Relaxed point defects in RhFe (P4/nmm)

Each is one defect in a periodic cell, named by the atoms that it adds and removes. Nearby atoms may have rearranged, and its site needn't be the most stable one. Unless it was free, the lattice is the bulk crystal's, which may come from another functional.

One interstitial H atom (Fe30HRh30, net moment 129.6 μB), relaxed in r2SCAN with the lattice free:
61
Lattice="5.9417 -2.9708 0 2.9708 5.9417 0 0 0 18.2835" pbc="T T T"
Rh 0.688 0.737 0.935
Rh 3.767 0.746 0.935
Rh 6.67 0.74 0.903
Rh 3.713 3.712 0.903
Rh 6.698 3.714 0.903
Fe 2.231 -0.75 2.307
Fe 5.199 -0.744 2.33
Fe 2.224 2.233 2.307
Fe 5.21 2.246 2.311
Fe 8.157 2.208 2.311
Rh 0.744 0.737 3.871
Rh 3.712 0.746 3.871
Rh 6.682 0.74 3.871
Rh 3.713 3.712 3.867
Rh 6.685 3.714 3.871
Fe 2.229 -0.743 5.376
Fe 5.199 -0.744 5.379
Fe 2.226 2.226 5.376
Fe 5.197 2.227 5.378
Fe 8.17 2.226 5.378
Rh 0.742 0.741 6.875
Rh 3.713 0.742 6.875
Rh 6.684 0.742 6.874
Rh 3.713 3.712 6.874
Rh 6.684 3.712 6.874
Fe 2.228 -0.744 8.411
Fe 5.199 -0.744 8.411
Fe 2.227 2.228 8.411
Fe 5.199 2.227 8.412
Fe 8.169 2.227 8.412
Fe 0.742 0.741 9.807
Fe 3.714 0.742 9.807
Fe 6.684 0.742 9.806
Fe 3.713 3.712 9.807
Fe 6.684 3.712 9.806
Rh 2.228 -0.744 11.343
Rh 5.199 -0.744 11.344
Rh 2.227 2.227 11.343
Rh 5.199 2.227 11.344
Rh 8.169 2.227 11.344
Fe 0.743 0.74 12.841
Fe 3.712 0.743 12.841
Fe 6.683 0.74 12.84
Fe 3.713 3.712 12.839
Fe 6.684 3.713 12.84
Rh 2.232 -0.742 14.347
Rh 2.223 2.226 14.347
Rh 5.197 2.228 14.347
Rh 8.171 2.225 14.347
Rh 5.199 -0.744 14.351
Fe 0.736 0.738 15.911
Fe 3.72 0.745 15.911
Fe 6.665 0.753 15.907
Fe 3.713 3.712 15.888
Fe 6.703 3.7 15.907
Rh 2.232 -0.798 17.283
Rh 5.199 -0.744 17.314
Rh 5.197 2.241 17.315
Rh 8.171 2.213 17.315
Rh 2.223 2.281 17.283
H 2.228 0.742 18.251
